Relaxed surfaces of NaBi3O8 (C2/m)

Miller indices refer to the conventional cell with roughly a = 19.7 Å, b = 6.7 Å, c = 5.0 Å, beta = 87.5°. A slab's termination, or an adsorbate's site, needn't be the most stable one. Unless it was free, the lattice is the bulk crystal's, which may come from another functional.

A (401) slab (18 Bi, 6 Na and 48 O atoms), relaxed in r2SCAN+rVV10 with the first 28 atoms held:
72
Lattice="6.6905 0 0 -3.3452 13.6403 0 0 0 25.6162" pbc="T T F"
O 3.345 0.094 11.047
O 3.345 6.797 10.97
O 0 0.128 11.086
O 0 7.011 11.139
O 0 3.316 11.907
O 3.345 3.349 11.945
O 3.345 10.073 11.853
O 0 10.287 12.022
O 1.57 5.488 13.163
O 5.121 5.488 13.163
O -1.776 12.308 13.154
O 1.776 12.308 13.154
Bi 0 0.02 13.262
Na 3.345 0.014 13.301
Bi 1.721 3.429 13.276
Bi 4.969 3.429 13.276
Bi 0 6.837 13.29
Na 3.345 6.843 13.252
Bi -1.673 10.249 13.276
Bi 1.673 10.249 13.276
O 1.57 1.37 13.39
O 5.121 1.37 13.39
O -1.569 8.19 13.398
O 1.569 8.19 13.398
O 3.345 10.211 14.53
O 0 3.542 14.646
O 3.345 3.508 14.607
O 0 10.425 14.699
O 0 1.234 7.308
O 3.345 1.283 7.271
O 0 0.135 7.944
O 3.345 0.182 7.912
O 3.345 6.667 8.299
O 0 6.953 8.427
O -1.766 8.941 9.476
O 1.766 8.941 9.476
O -1.855 11.597 9.526
O 1.855 11.597 9.526
O 1.536 2.147 9.579
O 5.154 2.147 9.579
Na 3.345 3.477 9.552
Bi 1.715 6.85 9.622
Bi 4.976 6.85 9.622
Bi 1.693 0.055 9.747
Bi 4.998 0.055 9.747
O 1.554 4.772 9.661
O 5.136 4.772 9.661
Na 0 10.267 9.694
Bi 0 3.479 9.833
Bi 3.345 10.191 9.784
O 0 6.591 15.422
O 3.345 13.441 15.459
O 3.345 6.574 15.571
O 3.345 0.094 15.732
O -1.629 8.883 16.461
O 1.629 8.883 16.461
Bi 0 3.53 16.751
Bi 0 10.107 16.766
Na 3.345 3.479 16.877
Bi 1.71 6.859 16.896
Bi 4.981 6.859 16.896
Na 3.345 10.228 16.904
Bi -1.704 13.611 16.914
Bi 1.704 13.611 16.914
O 1.481 2.163 17.001
O 5.209 2.163 17.001
O 1.543 4.807 17.223
O 5.147 4.807 17.223
O -1.448 11.455 17.291
O 1.448 11.455 17.291
O 0 7.23 18.081
O 3.345 7.089 18.213

A (001) slab (18 Bi, 6 Na and 48 O atoms), relaxed in r2SCAN+rVV10:
72
Lattice="6.6905 0 0 -3.3452 9.8546 0 0 0 29.6316" pbc="T T F"
Bi 3.345 2.418 7.413
O -0.628 8.342 7.943
O 0.628 8.342 7.943
O 1.818 3.54 8.122
O 4.872 3.54 8.122
Na 0 2.467 8.398
O 0 0.349 8.657
O 0 5.822 8.922
O 3.345 0.97 8.962
O 3.345 5.853 9.123
Bi -1.639 4.838 9.809
Bi 1.639 4.838 9.809
Bi -1.687 9.57 9.888
Bi 1.687 9.57 9.888
O 0 3.596 10.434
O 3.345 3.691 10.723
O 0 8.52 10.789
O 3.345 8.618 10.768
O 1.765 1.172 11.34
O 4.925 1.172 11.34
O -1.566 6.03 11.497
O 1.566 6.03 11.497
Na 0 2.189 12.317
Bi 3.345 2.181 12.286
Bi 0 7.048 12.384
Na 3.345 7.031 12.398
O 1.782 3.164 13.234
O 4.908 3.164 13.234
O -1.566 8.085 13.254
O 1.566 8.085 13.254
O 0 0.566 13.922
O 3.345 0.644 13.891
O 0 5.557 13.889
O 3.345 5.55 14.124
Bi 1.673 4.502 14.816
Bi 5.018 4.502 14.816
Bi -1.716 9.43 14.816
Bi 1.716 9.43 14.816
O 0 3.455 15.508
O 3.345 3.448 15.742
O 0 8.361 15.74
O 3.345 8.439 15.71
O 1.779 0.92 16.377
O 4.912 0.92 16.377
O -1.563 5.841 16.397
O 1.563 5.841 16.397
Na 0 1.974 17.233
Bi 3.345 1.957 17.248
Bi 0 6.824 17.345
Na 3.345 6.816 17.314
O 1.779 2.975 18.134
O 4.911 2.975 18.134
O -1.58 7.833 18.291
O 1.58 7.833 18.291
O 3.345 0.484 18.843
O 0 0.387 18.863
O 0 5.314 18.909
O 3.345 5.409 19.197
Bi -1.687 9.29 19.743
Bi 1.687 9.29 19.743
Bi 1.706 4.167 19.823
Bi 4.984 4.167 19.823
O 0 3.152 20.508
O 3.345 3.183 20.71
O 0 8.035 20.67
O 3.345 8.656 20.975
Na 3.345 6.538 21.233
O -1.527 5.465 21.51
O 1.527 5.465 21.51
O 2.717 0.663 21.688
O 3.973 0.663 21.688
Bi 0 6.587 22.219

A (401) slab (18 Bi, 6 Na and 48 O atoms), relaxed in r2SCAN+rVV10:
72
Lattice="6.6905 0 0 -3.3452 13.6403 0 0 0 24.7861" pbc="T T F"
O 0 6.735 7.444
O 0 13.33 7.432
O 0 0.143 7.538
O 3.345 6.697 7.542
O 1.818 2.109 8.498
O 4.872 2.109 8.498
O -1.779 8.929 8.612
O 1.779 8.929 8.612
Na 0 10.298 8.642
Bi 1.719 0.012 8.731
Bi 4.971 0.012 8.731
Na 0 3.38 8.746
Bi -1.649 6.829 8.763
Bi 1.649 6.829 8.763
O -1.826 11.566 8.835
O 1.826 11.566 8.835
Bi 3.345 3.414 8.942
O 1.77 4.735 8.944
O 4.921 4.735 8.944
Bi 3.345 10.203 8.997
O 3.345 0.095 10.099
O 0 6.938 10.102
O 0 0.198 10.217
O 3.345 7.005 10.26
O 3.345 3.171 10.996
O 0 10.142 11.029
O 0 3.425 11.125
O 3.345 10.083 11.067
O 1.782 5.466 12.224
O 4.909 5.466 12.224
O -1.766 12.279 12.204
O 1.766 12.279 12.204
Bi 0 0.004 12.371
Na 3.345 0.022 12.397
Bi 1.673 3.421 12.393
Bi 5.018 3.421 12.393
Na 0 6.821 12.389
Bi 3.345 6.839 12.415
Bi -1.593 10.241 12.393
Bi 1.593 10.241 12.393
O 1.563 1.377 12.562
O 5.127 1.377 12.562
O -1.766 8.204 12.582
O 1.766 8.204 12.582
O 3.345 3.417 13.661
O 3.345 10.4 13.719
O 0 3.671 13.79
O 0 10.341 13.757
O 3.345 13.478 14.527
O 3.345 6.644 14.569
O 0 6.747 14.687
O 0 13.545 14.684
O 1.576 2.107 15.842
O 5.115 2.107 15.842
Bi 0 3.429 15.844
Bi 3.345 10.28 15.789
Bi 1.696 0.014 16.023
Bi 4.994 0.014 16.023
Na 3.345 3.463 16.04
O -1.826 8.916 15.951
O 1.826 8.916 15.951
Bi -1.626 6.831 16.055
Bi 1.626 6.831 16.055
Na 0 10.185 16.144
O -1.779 11.554 16.174
O 1.779 11.554 16.174
O 1.527 4.733 16.288
O 5.163 4.733 16.288
O 0 0.146 17.245
O 3.345 6.699 17.248
O 3.345 0.108 17.342
O 0 7.153 17.354

A (201) slab (18 Bi, 6 Na and 48 O atoms), relaxed in r2SCAN+rVV10:
72
Lattice="6.6905 0 0 -3.3452 10.8285 0 0 0 28.2741" pbc="T T F"
Bi 1.502 8.483 7.639
O 1.557 10.549 7.574
O 3.38 4.398 8.22
O 0.019 4.577 8.152
O -1.108 9.943 8.227
O -0.496 8.787 8.645
Na 0.13 0.442 8.654
Bi 3.512 0.875 8.744
O 1.797 2.034 8.768
O 5.106 2.116 8.966
O 3.022 8.555 8.99
Bi 1.666 4.134 9.411
Bi 5.074 4.2 9.453
O 1.747 6.182 9.962
O -1.816 6.168 10.121
O 3.445 0.004 10.628
O 0.042 3.779 10.714
Bi 3.291 7.389 10.733
O 3.345 3.688 10.834
Na -0.045 7.356 10.796
O -0.003 0.117 10.854
O -1.807 8.546 11.449
O 1.732 8.512 11.567
Bi -1.678 10.511 12.039
Bi 1.699 10.506 12.092
O 1.783 1.707 12.395
O 4.928 1.705 12.452
O 3.328 6.473 12.768
Na 0.007 3.003 12.855
Bi 3.351 2.993 12.873
O -0.008 6.492 12.854
O -0.017 10.107 13.221
O 3.366 10.267 13.441
O 1.783 4.177 13.531
O 4.915 4.19 13.519
Bi -1.644 6.16 14.137
Bi 1.626 6.16 14.137
O 1.783 8.144 14.743
O 3.366 2.053 14.833
O -1.776 8.131 14.756
O -0.017 2.214 15.053
O -0.008 5.828 15.42
Na 0.007 9.318 15.42
Bi 3.351 9.328 15.402
O 3.328 5.848 15.506
O -1.762 10.616 15.822
O 1.783 10.614 15.879
Bi 1.699 1.815 16.182
Bi 5.012 1.81 16.235
O 1.732 3.809 16.707
O 4.884 3.774 16.825
O 3.343 1.376 17.421
O 3.345 8.633 17.44
Bi 3.291 4.931 17.542
Na -0.045 4.964 17.478
O 0.099 1.489 17.646
O 0.042 8.542 17.56
O -1.816 6.153 18.153
O 1.747 6.138 18.313
Bi -1.616 8.121 18.821
Bi 1.666 8.186 18.863
O 3.022 3.766 19.284
O -1.585 10.204 19.308
Bi 0.167 0.618 19.53
O 1.797 10.286 19.506
Na 3.475 1.05 19.62
O -0.496 3.534 19.629
O 5.583 2.378 20.047
O 0.019 7.744 20.122
O 3.38 7.923 20.054
Bi 1.502 3.838 20.635
O 1.557 1.771 20.7
